Relaxed point defects in Zn2Ti3O8 (P4332)

Each is one defect in a periodic cell, named by the atoms that it adds and removes. Nearby atoms may have rearranged, and its site needn't be the most stable one. Unless it was free, the lattice is the bulk crystal's, which may come from another functional.

Fe in place of one Ti atom (FeO128Ti47Zn32, atomic moments summing to 3.9 μB), relaxed in r2SCAN:
208
Lattice="8.3751 -8.3751 -8.3751 8.3751 8.3751 -8.3751 8.3751 -8.3751 8.3751" pbc="T T T"
O 15.572 0.93 -15.552
O 13.75 1.182 -13.746
O 15.604 -0.904 -13.458
Zn 16.809 -4.239 -12.504
O 19.772 -3.273 -11.657
O 13.45 3.018 -11.665
Ti 15.705 -1.131 -11.604
Ti 11.612 -5.234 -11.426
Ti 19.991 -5.235 -11.411
O 15.841 -2.979 -11.378
O 13.748 -0.925 -11.374
Ti 11.604 3.142 -11.422
Zn 14.68 2.026 -10.528
Zn 18.798 -2.145 -10.412
Zn 10.417 6.237 -10.418
O 11.38 -5.115 -9.576
O 19.755 -5.118 -9.563
O 15.563 -1.165 -9.552
O 11.375 3.253 -9.571
O 17.68 -7.184 -9.548
O 15.84 -5.081 -9.543
Ti 13.499 -1.046 -9.523
Ti 15.608 -3.23 -9.422
O 13.721 -7.452 -9.282
O 22.109 -7.463 -9.273
Ti 9.423 -5.339 -9.322
Ti 17.796 -5.335 -9.317
O 9.281 -3.285 -9.28
O 17.661 -3.277 -9.283
O 13.758 -3.002 -9.308
O 11.652 -1.173 -9.285
O 13.697 0.906 -9.28
Ti 9.422 3.037 -9.318
O 9.291 5.099 -9.28
Zn 16.701 -0.009 -8.43
Zn 12.509 -4.134 -8.331
Zn 12.492 4.24 -8.32
O 13.467 -9.278 -7.468
O 9.54 -5.109 -7.472
O 17.913 -5.09 -7.47
O 7.469 -3.032 -7.462
O 15.849 -3.015 -7.467
O 13.46 -0.907 -7.469
O 9.543 3.28 -7.469
O 7.476 5.36 -7.462
Ti 13.61 -7.224 -7.432
Ti 21.985 -7.231 -7.425
O 9.559 -1.194 -7.44
Ti 13.594 1.151 -7.432
Ti 11.413 -9.311 -7.328
Ti 19.787 -9.327 -7.337
Ti 11.407 -0.953 -7.322
O 11.651 -7.464 -7.208
O 20.023 -7.48 -7.211
O 15.569 -7.448 -7.192
O 13.499 -5.375 -7.206
O 21.862 -5.384 -7.194
Ti 9.317 -3.152 -7.22
Ti 17.698 -3.128 -7.233
O 11.372 -3.01 -7.191
O 7.206 0.927 -7.179
O 11.639 0.898 -7.208
O 15.551 0.938 -7.188
O 13.473 2.999 -7.19
Ti 9.323 5.24 -7.222
Zn 22.987 -10.41 -6.325
Zn 14.603 -2.032 -6.341
Zn 10.536 -6.216 -6.216
Zn 18.892 -6.229 -6.235
Zn 10.519 2.148 -6.222
O 11.628 -9.557 -5.365
O 19.991 -9.574 -5.377
O 13.752 -7.188 -5.379
O 9.557 -3.284 -5.37
O 13.48 -3.281 -5.361
O 17.929 -3.246 -5.384
O 11.63 -1.2 -5.368
O 5.384 1.187 -5.374
O 13.741 1.187 -5.374
O 9.558 5.126 -5.373
Ti 7.432 -7.319 -5.33
Ti 15.807 -7.328 -5.345
Ti 7.438 1.041 -5.328
Ti 19.89 -11.428 -5.15
Ti 5.327 -5.131 -5.237
Ti 13.72 -5.129 -5.25
Ti 5.345 3.242 -5.236
Ti 11.517 -11.405 -5.129
O 15.59 -9.291 -5.1
O 9.281 -7.168 -5.068
O 17.656 -7.219 -5.106
O 7.178 -5.366 -5.112
O 15.571 -5.372 -5.137
O 11.674 -5.093 -5.091
O 20.021 -5.09 -5.104
Ti 11.52 -3.053 -5.132
O 7.214 -0.913 -5.082
O 15.587 -0.904 -5.098
O 9.286 1.159 -5.086
O 7.192 3.004 -5.109
O 11.65 3.286 -5.09
Zn 12.613 -8.309 -4.24
Zn 20.983 -8.332 -4.247
Zn 12.611 0.049 -4.242
Zn 8.418 -4.24 -4.117
Zn 16.801 -4.238 -4.143
O 19.752 -11.654 -3.303
Ti 15.702 -9.527 -3.251
O 7.468 -7.459 -3.272
O 15.845 -7.472 -3.288
O 11.37 -7.177 -3.252
O 19.744 -7.195 -3.266
O 13.505 -5.347 -3.288
O 11.414 -3.277 -3.284
O 19.765 -3.274 -3.289
O 7.472 0.909 -3.271
O 5.087 3.027 -3.28
O 13.465 3.023 -3.276
Ti 7.324 -1.15 -3.228
Ti 15.708 -1.144 -3.249
O 11.375 1.18 -3.249
Ti 9.528 -7.399 -3.115
Ti 17.897 -7.435 -3.146
Ti 9.527 0.938 -3.129
O 15.821 -11.375 -3.008
O 13.746 -9.3 -3.002
O 17.662 -9.283 -3.031
O 9.291 -9.241 -2.97
O 17.928 -5.377 -3.006
Ti 11.673 -5.226 -2.993
O 7.43 -2.997 -3.004
O 15.829 -2.992 -3.008
O 5.363 -0.921 -3
O 9.288 -0.912 -2.997
O 13.75 -0.925 -2.998
O 9.563 2.999 -2.997
O 9.541 -5.345 -2.923
Zn 14.727 -6.337 -2.146
Zn 6.335 2.049 -2.148
Zn 18.785 -10.528 -2.042
Zn 10.426 -2.165 -2.041
O 15.84 -13.469 -1.164
O 15.57 -9.566 -1.192
Ti 13.517 -9.421 -1.151
O 17.677 -7.187 -1.186
O 7.358 -5.087 -1.161
O 11.487 -5.122 -1.195
O 15.844 -5.085 -1.161
O 7.171 -1.19 -1.188
O 15.574 -1.177 -1.192
Ti 5.123 -1.032 -1.153
Ti 13.517 -1.044 -1.151
O 9.318 -7.099 -1.148
Ti 7.171 -3.288 -1.055
Ti 15.603 -11.62 -1.047
Fe 9.422 -5.289 -0.992
Ti 15.615 -3.234 -1.049
O 13.755 -11.38 -0.931
O 11.668 -9.532 -0.916
O 13.747 -7.467 -0.905
O 9.303 -3.359 -0.936
O 5.34 -2.994 -0.935
O 13.77 -2.992 -0.925
O 11.666 -1.17 -0.916
O 3.273 -1.145 -0.91
Zn 16.7 -8.434 -0.054
Zn 8.308 -0.065 -0.065
Zn 16.702 -0.046 -0.053
Zn 12.51 -12.508 0.053
Zn 12.54 -4.129 0.068
O 9.526 -5.133 0.818
O 9.568 -9.54 0.908
O 13.478 -9.283 0.906
Ti 13.626 -7.225 0.942
O 7.474 -3.029 0.895
O 1.188 -1.175 0.938
O 9.564 -1.213 0.887
O 13.469 -0.911 0.912
Ti 11.42 -9.314 1.04
Ti 9.317 -3.166 1.117
O 11.377 -11.369 1.18
O 11.669 -7.468 1.156
O 13.524 -5.377 1.187
O 3 -2.993 1.19
O 11.377 -3.01 1.177
Zn 14.608 -10.415 2.045
Zn 6.231 -2.042 2.028
Zn 10.519 -6.226 2.102
O 13.468 -11.659 3.018
O 11.631 -9.559 2.999
Ti 7.424 -7.321 3.033
O 5.097 -3.28 3.017
O 9.553 -3.311 2.959
O 13.471 -3.282 3.018
Ti 5.327 -5.13 3.139
Ti 11.511 -11.408 3.238
O 7.176 -5.365 3.25
O 9.276 -7.188 3.259
O 11.657 -5.104 3.26
Zn 12.617 -8.315 4.125
Zn 8.421 -4.245 4.238
O 7.468 -7.462 5.088
O 11.37 -7.19 5.109
Ti 9.521 -7.424 5.221
O 9.29 -9.273 5.34
O 9.558 -5.373 5.37
Zn 6.334 -6.334 6.227
O 9.307 -7.186 7.183

Fe in place of one Ti atom (FeO128Ti47Zn32, charge -1, atomic moments summing to 4.8 μB), relaxed in r2SCAN:
208
Lattice="8.3751 -8.3751 -8.3751 8.3751 8.3751 -8.3751 8.3751 -8.3751 8.3751" pbc="T T T"
O 15.566 0.93 -15.562
O 15.583 -0.918 -13.476
Zn 12.623 0.062 -12.617
O 19.776 -3.275 -11.662
O 15.834 0.895 -11.665
O 13.464 3.017 -11.657
Ti 15.71 -1.153 -11.63
O 17.937 -5.371 -11.377
Ti 11.62 -5.231 -11.415
Ti 19.991 -5.234 -11.415
O 15.811 -3.007 -11.381
O 13.741 -0.933 -11.375
O 17.652 -0.929 -11.425
Ti 11.62 3.141 -11.418
Zn 10.417 -2.145 -10.416
Zn 18.787 -2.144 -10.422
Zn 10.419 6.232 -10.416
O 17.68 -7.185 -9.559
O 11.378 -5.117 -9.564
O 19.756 -5.116 -9.566
O 15.562 -1.192 -9.565
O 11.38 3.26 -9.569
O 15.841 -5.093 -9.539
Ti 13.509 -1.048 -9.53
Ti 15.599 -3.242 -9.426
O 13.723 -7.459 -9.281
O 22.1 -7.461 -9.281
Ti 9.423 -5.335 -9.319
Ti 17.796 -5.337 -9.322
O 17.658 -3.279 -9.284
O 13.751 -3.009 -9.303
O 11.659 -1.164 -9.287
O 13.722 0.907 -9.282
Ti 9.421 3.042 -9.323
O 9.284 5.097 -9.285
Zn 16.701 -0.043 -8.438
Zn 12.506 -4.135 -8.318
O 13.468 -9.278 -7.468
O 9.539 -5.097 -7.471
O 17.915 -5.098 -7.473
O 7.471 -3.02 -7.466
O 15.846 -3.024 -7.464
O 13.47 -0.908 -7.468
O 9.539 3.276 -7.474
O 7.473 5.352 -7.465
Ti 13.609 -7.22 -7.436
Ti 21.985 -7.228 -7.429
O 9.564 -1.18 -7.446
Ti 13.609 1.146 -7.434
Ti 11.417 -9.315 -7.335
Ti 19.767 -9.321 -7.326
Ti 11.414 -0.947 -7.327
O 11.649 -7.469 -7.214
O 20.028 -7.469 -7.212
O 15.569 -7.442 -7.188
O 13.495 -5.375 -7.197
O 21.869 -5.375 -7.195
Ti 9.322 -3.14 -7.223
Ti 17.693 -3.139 -7.229
O 11.373 -2.998 -7.193
O 7.192 0.931 -7.186
O 11.651 0.904 -7.212
O 15.565 0.925 -7.185
O 13.488 2.996 -7.192
Ti 9.323 5.237 -7.229
Zn 14.604 -2.039 -6.336
Zn 10.521 -6.228 -6.218
Zn 18.897 -6.231 -6.231
Zn 10.522 2.147 -6.23
O 11.636 -9.566 -5.373
O 20.011 -9.556 -5.363
O 13.75 -7.188 -5.378
O 22.122 -7.184 -5.379
O 9.555 -3.255 -5.378
O 17.932 -3.257 -5.38
O 11.635 -1.193 -5.374
O 5.373 1.187 -5.373
O 13.748 1.186 -5.373
O 9.559 5.114 -5.38
Ti 7.452 -7.331 -5.335
Ti 15.801 -7.322 -5.341
O 13.477 -3.278 -5.35
Ti 7.428 1.045 -5.335
Ti 5.342 -5.138 -5.238
Ti 13.701 -5.129 -5.225
Ti 5.335 3.249 -5.233
Ti 11.518 -11.411 -5.137
Ti 19.884 -11.401 -5.128
O 15.582 -9.283 -5.091
O 9.279 -7.223 -5.114
O 17.653 -7.208 -5.098
O 7.187 -5.369 -5.12
O 15.56 -5.369 -5.122
O 11.66 -5.087 -5.108
O 20.026 -5.094 -5.098
Ti 11.516 -3.049 -5.123
O 7.208 -0.907 -5.088
O 15.587 -0.91 -5.09
O 9.279 1.165 -5.101
O 7.184 3.005 -5.118
O 11.655 3.28 -5.096
Zn 12.615 -8.317 -4.246
Zn 12.614 0.05 -4.242
Zn 16.807 -12.61 -4.137
Zn 8.438 -4.253 -4.124
Zn 16.8 -4.24 -4.138
Zn 8.427 4.134 -4.136
O 19.782 -11.651 -3.274
O 15.841 -7.464 -3.278
O 11.378 -7.202 -3.258
O 19.745 -7.191 -3.259
O 13.466 -5.356 -3.291
O 11.394 -3.269 -3.283
O 19.774 -3.275 -3.285
O 7.47 0.911 -3.282
O 11.372 1.185 -3.261
O 5.093 3.023 -3.273
O 13.465 3.024 -3.277
Ti 15.7 -9.519 -3.245
Ti 7.327 -1.159 -3.232
Ti 15.701 -1.147 -3.24
Ti 9.526 -7.434 -3.091
Ti 17.895 -7.428 -3.143
Ti 9.522 0.941 -3.141
O 15.818 -11.369 -3.006
O 13.743 -9.304 -2.997
O 17.659 -9.277 -3.021
O 9.573 -5.392 -3.038
O 17.935 -5.372 -3.003
Ti 11.598 -5.243 -3.008
O 7.45 -2.999 -3.013
O 15.819 -2.996 -3.006
O 5.366 -0.931 -3.003
O 9.289 -0.903 -3.026
O 13.746 -0.927 -2.996
Zn 6.342 -6.343 -2.153
Zn 14.7 -6.327 -2.15
Zn 6.337 2.038 -2.146
Zn 10.406 -2.158 -2.029
O 17.679 -15.558 -1.183
O 15.838 -13.466 -1.165
O 15.564 -9.561 -1.186
O 9.309 -7.236 -1.213
O 17.679 -7.183 -1.182
O 7.407 -5.086 -1.163
O 11.437 -5.118 -1.195
O 15.838 -5.088 -1.166
O 7.183 -1.169 -1.195
O 15.568 -1.184 -1.187
Ti 5.142 -1.056 -1.153
Ti 13.507 -9.42 -1.148
Ti 13.501 -1.043 -1.143
Ti 15.603 -11.617 -1.047
Ti 7.246 -3.273 -1.039
Ti 15.599 -3.238 -1.047
O 17.657 -11.654 -0.91
O 13.753 -11.38 -0.931
O 11.658 -9.543 -0.911
O 13.73 -7.465 -0.902
Fe 9.423 -5.339 -0.942
O 9.271 -3.243 -0.889
O 5.376 -2.991 -0.926
O 13.754 -2.999 -0.923
O 3.283 -1.16 -0.911
O 11.656 -1.161 -0.912
Zn 16.696 -8.427 -0.054
Zn 8.323 -0.063 -0.053
Zn 16.696 -0.05 -0.051
Zn 4.143 -4.131 0.046
Zn 12.51 -12.509 0.054
Zn 12.501 -4.128 0.063
O 9.563 -9.558 0.934
O 13.47 -9.284 0.908
Ti 13.609 -7.222 0.947
O 7.466 -3.023 0.921
O 1.19 -1.184 0.927
O 9.565 -1.167 0.942
O 13.472 -0.902 0.903
Ti 11.411 -9.318 1.047
O 9.535 -5.067 0.955
O 11.376 -11.376 1.185
O 11.653 -7.471 1.169
O 13.496 -5.375 1.187
Ti 9.317 -3.189 1.152
O 3.002 -3.003 1.183
O 11.384 -2.991 1.199
Zn 14.605 -10.415 2.045
Zn 6.228 -2.036 2.036
Zn 14.596 -2.04 2.033
Zn 10.518 -6.219 2.136
O 13.472 -11.66 3.021
O 11.632 -9.566 3.004
Ti 7.432 -7.328 3.037
O 5.1 -3.285 3.022
O 13.478 -3.281 3.027
O 9.566 -3.231 3.023
Ti 5.337 -5.134 3.139
Ti 11.518 -11.416 3.241
O 9.28 -7.215 3.276
O 7.186 -5.37 3.261
O 11.656 -5.092 3.286
Zn 12.615 -8.32 4.133
O 7.467 -7.467 5.095
O 11.373 -7.193 5.118
Ti 9.526 -7.428 5.233
O 9.286 -9.277 5.351
O 9.561 -5.372 5.373
Zn 6.333 -6.334 6.228

Fe in place of one Ti atom (FeO128Ti47Zn32, charge +1, atomic moments summing to 2.9 μB), relaxed in r2SCAN:
208
Lattice="8.3751 -8.3751 -8.3751 8.3751 8.3751 -8.3751 8.3751 -8.3751 8.3751" pbc="T T T"
O 15.572 0.927 -15.555
O 13.755 1.181 -13.742
O 15.6 -0.902 -13.452
Zn 16.802 -4.239 -12.504
O 19.769 -3.276 -11.652
Ti 15.7 -1.135 -11.598
O 13.476 3.027 -11.638
O 17.933 -5.377 -11.372
Ti 11.613 -5.242 -11.424
Ti 19.991 -5.235 -11.408
O 15.839 -2.978 -11.373
O 13.753 -0.923 -11.37
Ti 11.621 3.139 -11.408
Zn 10.417 -2.152 -10.417
Zn 18.797 -2.153 -10.402
O 17.672 -7.183 -9.553
O 11.388 -5.116 -9.574
O 19.75 -5.116 -9.56
O 11.378 3.254 -9.561
O 15.831 -5.082 -9.54
O 15.571 -1.16 -9.546
Ti 13.508 -1.036 -9.515
Ti 15.606 -3.233 -9.413
O 13.731 -7.47 -9.277
O 22.108 -7.469 -9.274
Ti 9.427 -5.344 -9.323
Ti 17.792 -5.334 -9.312
O 9.286 -3.284 -9.28
O 17.657 -3.279 -9.276
O 13.756 -2.992 -9.302
O 11.658 -1.164 -9.287
O 13.727 0.925 -9.277
Ti 9.422 3.035 -9.316
O 9.279 5.094 -9.279
Zn 16.708 0.002 -8.427
Zn 12.512 -4.131 -8.328
Zn 12.487 4.238 -8.309
O 9.547 -5.104 -7.473
O 17.911 -5.091 -7.464
O 7.474 -3.03 -7.462
O 15.846 -3.016 -7.46
O 13.466 -0.9 -7.466
O 9.539 3.28 -7.467
O 7.465 5.354 -7.461
Ti 13.609 -7.232 -7.424
Ti 21.985 -7.228 -7.428
O 9.564 -1.188 -7.445
Ti 13.602 1.158 -7.425
Ti 11.409 -9.322 -7.32
Ti 19.796 -9.319 -7.335
Ti 11.41 -0.942 -7.33
O 11.654 -7.472 -7.206
O 20.021 -7.475 -7.209
O 15.564 -7.45 -7.184
O 13.487 -5.378 -7.185
O 21.862 -5.382 -7.187
Ti 9.321 -3.146 -7.228
Ti 17.696 -3.13 -7.224
O 11.381 -3.004 -7.183
O 7.2 0.929 -7.187
O 11.644 0.906 -7.21
O 15.561 0.945 -7.186
O 13.488 3.005 -7.191
Ti 9.312 5.235 -7.222
Zn 22.985 -10.411 -6.323
Zn 14.6 -2.034 -6.335
Zn 10.528 -6.225 -6.229
Zn 18.897 -6.221 -6.225
Zn 10.519 2.15 -6.222
O 11.625 -9.558 -5.363
O 19.995 -9.578 -5.379
O 13.746 -7.187 -5.366
O 9.563 -3.267 -5.373
O 13.473 -3.287 -5.353
O 17.934 -3.251 -5.375
O 11.63 -1.186 -5.365
O 13.745 1.191 -5.375
O 9.553 5.123 -5.372
Ti 7.423 -7.322 -5.336
Ti 15.809 -7.336 -5.334
Ti 7.433 1.049 -5.339
Ti 5.332 -5.128 -5.228
Ti 13.723 -5.134 -5.242
Ti 5.335 3.234 -5.245
Ti 11.511 -11.41 -5.123
Ti 19.894 -11.433 -5.146
O 15.594 -9.293 -5.098
O 9.283 -7.171 -5.063
O 17.655 -7.213 -5.103
O 7.183 -5.367 -5.114
O 15.561 -5.369 -5.11
O 11.651 -5.104 -5.065
O 20.036 -5.096 -5.089
Ti 11.517 -3.027 -5.138
O 7.213 -0.916 -5.095
O 15.584 -0.907 -5.094
O 9.279 1.164 -5.093
O 7.186 3.006 -5.118
O 11.651 3.284 -5.09
Zn 12.61 -8.319 -4.231
Zn 20.984 -8.333 -4.246
Zn 12.617 0.06 -4.239
Zn 8.411 -4.221 -4.14
Zn 16.811 -4.24 -4.13
O 19.756 -11.658 -3.303
O 7.478 -7.453 -3.264
O 15.847 -7.475 -3.285
O 19.754 -7.195 -3.26
O 11.418 -3.282 -3.281
O 19.774 -3.278 -3.281
Ti 7.327 -1.143 -3.254
O 7.462 0.902 -3.277
O 11.37 1.181 -3.252
O 5.088 3.021 -3.289
O 13.464 3.022 -3.273
Ti 15.708 -9.533 -3.245
O 11.368 -7.167 -3.245
O 13.475 -5.337 -3.246
Ti 15.704 -1.152 -3.248
Ti 9.517 -7.407 -3.136
Ti 17.907 -7.435 -3.141
Ti 11.653 -5.228 -3.052
Ti 9.523 0.947 -3.135
O 15.825 -11.38 -3.006
O 13.749 -9.305 -3.003
O 17.665 -9.284 -3.029
O 9.299 -9.232 -2.951
O 17.941 -5.377 -3
O 7.426 -3 -3
O 15.821 -2.999 -3.003
O 5.372 -0.927 -2.994
O 9.281 -0.908 -3.015
O 13.744 -0.929 -2.998
O 9.528 -5.33 -2.937
Zn 6.349 -6.327 -2.135
Zn 14.732 -6.347 -2.143
Zn 10.434 -2.141 -2.061
Zn 6.331 2.048 -2.15
Zn 18.783 -2.151 -2.042
O 15.844 -13.471 -1.165
O 15.568 -9.566 -1.19
Ti 13.513 -9.427 -1.153
O 17.679 -7.189 -1.185
O 7.546 -5.108 -1.151
O 11.297 -5.13 -1.172
O 15.841 -5.095 -1.16
O 7.192 -1.214 -1.178
O 15.559 -1.192 -1.185
Ti 13.512 -1.052 -1.153
O 9.328 -7.054 -1.145
Ti 7.191 -3.228 -1.054
Ti 5.12 -1.039 -1.147
Ti 15.603 -11.623 -1.046
Fe 9.422 -5.257 -1.024
O 9.316 -3.343 -0.952
Ti 15.598 -3.248 -1.045
O 13.755 -11.384 -0.928
O 11.666 -9.536 -0.914
O 13.731 -7.466 -0.911
O 5.368 -3.035 -0.945
O 13.743 -3.018 -0.933
O 3.283 -1.17 -0.911
O 11.66 -1.166 -0.915
Zn 16.699 -8.434 -0.056
Zn 8.315 -0.051 -0.056
Zn 16.696 -0.056 -0.06
Zn 12.495 -4.145 0.046
Zn 12.508 -12.509 0.056
O 9.515 -5.134 0.774
O 9.566 -9.54 0.906
O 13.474 -9.282 0.904
Ti 13.616 -7.231 0.936
O 7.476 -3.035 0.885
O 1.188 -1.178 0.932
O 9.561 -1.216 0.889
O 5.097 -0.914 0.906
O 13.464 -0.914 0.913
Ti 11.418 -9.319 1.042
O 11.658 -7.471 1.15
Ti 9.326 -3.143 1.125
O 11.375 -11.372 1.187
O 13.492 -5.38 1.168
O 2.996 -2.996 1.194
O 11.366 -3.017 1.171
Zn 14.602 -10.418 2.034
Zn 6.234 -2.05 2.037
Zn 10.51 -6.228 2.091
O 13.475 -11.658 3.024
O 11.635 -9.562 3.002
Ti 7.427 -7.322 3.038
O 13.753 -7.189 2.994
O 5.095 -3.278 3.024
O 9.545 -3.329 2.95
O 13.466 -3.286 3.016
Ti 5.33 -5.127 3.145
Ti 11.515 -11.408 3.247
O 9.278 -7.187 3.258
O 7.178 -5.367 3.255
O 11.648 -5.11 3.253
Zn 12.62 -8.32 4.128
Zn 8.422 -4.254 4.247
O 7.469 -7.467 5.091
O 11.373 -7.195 5.109
Ti 9.524 -7.432 5.223
O 9.285 -9.281 5.345
O 9.562 -5.38 5.373
Zn 6.335 -6.336 6.228
O 9.308 -7.192 7.185

One O vacancy (O63Ti24Zn16, charge +2), loosely relaxed in r2SCAN:
103
Lattice="8.3751 8.3751 0 8.3751 0 -8.3751 0 8.3751 -8.3751" pbc="T T T"
Zn 10.197 10.198 -14.929
Zn 14.538 14.695 -14.708
Ti 7.368 9.408 -13.696
O 13.357 13.393 -13.735
Ti 13.928 11.579 -13.605
O 7.155 7.452 -13.464
O 9.245 9.537 -13.465
Ti 11.525 13.936 -13.548
Zn 8.455 12.5 -12.504
O 13.393 11.395 -11.772
O 11.365 9.641 -11.726
O 11.396 13.356 -11.735
Ti 7.325 7.225 -11.618
O 7.471 9.281 -11.645
Ti 9.515 9.316 -11.519
O 7.445 5.378 -11.387
O 5.365 7.443 -11.375
O 9.293 7.479 -11.41
O 9.591 11.398 -11.317
Ti 11.58 11.523 -11.194
Zn 14.694 10.42 -10.591
Zn 6.328 10.411 -10.519
Zn 10.409 6.232 -10.423
Zn 10.42 14.539 -10.435
O 7.452 3.288 -9.598
O 7.182 7.182 -9.571
O 9.308 9.553 -9.559
Ti 5.133 7.325 -9.529
Ti 13.514 7.341 -9.547
O 7.435 11.645 -9.492
Ti 9.408 3.055 -9.384
Ti 7.223 5.134 -9.428
O 11.403 11.59 -9.431
Ti 7.207 13.516 -9.411
O 9.281 5.106 -9.28
O 5.377 5.365 -9.307
O 3.287 7.155 -9.3
O 11.644 7.261 -9.317
O 5.341 9.294 -9.273
O 13.743 9.301 -9.305
O 9.275 13.447 -9.265
Ti 9.332 11.392 -9.244
Zn 8.308 8.309 -8.442
Zn 12.499 4.248 -8.298
Zn 4.181 4.271 -8.25
O 9.539 3.287 -7.508
O 7.48 5.34 -7.459
O 1.197 7.208 -7.45
O 5.106 7.472 -7.47
O 13.445 7.489 -7.478
Ti 13.629 9.547 -7.456
O 7.448 13.742 -7.452
O 9.553 7.192 -7.442
Ti 11.392 7.508 -7.42
Ti 5.233 9.515 -7.437
O 9.498 11.658 -7.422
Ti 3.056 7.369 -7.344
O 11.658 9.331 -7.253
O 7.208 0.928 -7.18
O 5.165 3.009 -7.179
Ti 9.317 5.234 -7.237
O 2.997 5.371 -7.173
O 11.399 5.434 -7.162
O 3.288 9.245 -7.211
O 7.192 9.31 -7.198
Ti 9.299 13.629 -7.205
O 5.028 11.366 -7.113
Zn 6.233 6.328 -6.343
Zn 10.547 10.549 -6.208
O 5.371 1.203 -5.379
O 9.646 5.02 -5.387
O 1.196 5.166 -5.368
O 3.28 7.197 -5.376
Ti 7.509 9.331 -5.359
O 5.434 9.592 -5.355
O 5.109 5.11 -5.345
O 11.59 7.322 -5.35
Ti 5.356 3.271 -5.223
O 7.318 11.404 -5.162
O 7.196 3.001 -5.096
O 3.298 3.298 -5.08
Ti 3.153 5.357 -5.107
O 7.258 7.436 -5.108
O 9.33 9.503 -5.097
Zn 4.249 8.456 -4.254
Zn 4.271 0.126 -4.197
Zn 0.126 4.181 -4.106
O 5.109 3.031 -3.269
O 3.031 5.108 -3.268
O 7.488 9.275 -3.307
O 3.009 1.197 -3.212
Ti 7.342 7.208 -3.238
Ti 9.548 9.298 -3.124
O 1.204 2.998 -3.007
Ti 3.269 3.153 -3.021
O 7.457 5.364 -2.995
O 9.301 7.448 -3.013
O 5.383 7.456 -3.015
O 0.927 1.195 -1.17
O 3 3.281 -1.181
O 7.181 7.181 -1.197
O 5.363 5.382 -0.923
Zn 8.305 8.305 -0.071

One O vacancy (O63Ti24Zn16), loosely relaxed in r2SCAN:
103
Lattice="8.3751 8.3751 0 8.3751 0 -8.3751 0 8.3751 -8.3751" pbc="T T T"
Zn 14.572 14.7 -14.703
Zn 10.804 10.802 -14.322
O 13.398 13.421 -13.756
Ti 7.473 9.444 -13.728
Ti 13.77 11.595 -13.644
O 7.205 7.463 -13.482
O 9.307 9.584 -13.472
Ti 11.48 13.765 -13.532
Zn 8.441 12.506 -12.504
O 7.458 9.278 -11.668
O 13.418 11.37 -11.728
O 11.371 13.398 -11.706
Ti 7.316 7.217 -11.637
O 11.363 9.552 -11.635
Ti 9.502 9.308 -11.537
O 7.431 5.365 -11.396
O 5.355 7.428 -11.387
O 9.274 7.459 -11.408
O 9.553 11.365 -11.357
Ti 11.595 11.483 -11.353
Zn 14.699 10.423 -10.559
Zn 6.328 10.409 -10.526
Zn 10.409 6.223 -10.424
Zn 10.422 14.568 -10.426
O 7.465 3.269 -9.551
O 7.174 7.172 -9.578
O 9.287 9.555 -9.559
Ti 5.113 7.311 -9.536
Ti 13.513 7.338 -9.532
O 11.371 11.631 -9.529
O 7.447 11.654 -9.529
Ti 7.218 5.113 -9.438
Ti 7.221 13.511 -9.413
Ti 9.443 3.019 -9.279
O 9.28 5.082 -9.29
O 5.366 5.353 -9.32
O 3.269 7.201 -9.287
O 11.655 7.221 -9.306
O 5.343 9.272 -9.289
O 13.731 9.294 -9.292
Ti 9.385 11.395 -9.301
O 9.275 13.464 -9.276
Zn 8.302 8.3 -8.449
Zn 12.505 4.247 -8.31
Zn 4.13 4.254 -8.295
O 7.462 5.344 -7.478
O 9.56 7.192 -7.464
O 5.083 7.462 -7.471
O 13.464 7.474 -7.476
O 9.52 11.648 -7.46
O 7.461 13.73 -7.457
O 9.591 3.28 -7.448
O 1.179 7.192 -7.437
Ti 11.397 7.454 -7.373
Ti 5.216 9.503 -7.441
Ti 13.621 9.529 -7.435
Ti 3.021 7.473 -7.308
O 7.194 0.939 -7.197
O 5.121 3 -7.191
Ti 9.309 5.214 -7.247
O 2.991 5.379 -7.181
O 11.367 5.397 -7.196
O 3.28 9.304 -7.162
O 7.192 9.285 -7.194
O 11.65 9.292 -7.228
O 5.114 11.366 -7.195
Ti 9.319 13.617 -7.221
Zn 6.225 6.327 -6.343
Zn 10.523 10.525 -6.229
O 5.383 1.192 -5.385
O 1.183 5.118 -5.374
O 5.098 5.09 -5.355
O 9.554 5.116 -5.386
O 3.259 7.19 -5.364
O 11.636 7.218 -5.38
Ti 7.451 9.385 -5.355
O 5.394 9.553 -5.384
Ti 5.338 3.236 -5.23
O 7.191 3.012 -5.116
O 3.281 3.278 -5.096
Ti 3.146 5.337 -5.141
O 7.22 7.448 -5.097
O 9.292 9.521 -5.103
O 7.218 11.37 -5.119
Zn 4.258 0.081 -4.245
Zn 4.247 8.441 -4.245
Zn 0.08 4.13 -4.12
O 3.001 1.182 -3.257
O 5.09 3.019 -3.279
O 3.021 5.096 -3.287
O 7.474 9.273 -3.288
Ti 7.339 7.22 -3.24
Ti 9.53 9.317 -3.133
O 1.195 2.99 -2.996
Ti 3.236 3.145 -3.037
O 7.45 5.373 -2.999
O 5.377 7.448 -3.004
O 9.295 7.459 -3.023
O 0.94 1.177 -1.183
O 3.012 3.26 -1.185
O 7.189 7.187 -1.187
O 5.373 5.376 -0.927
Zn 8.325 8.323 -0.051
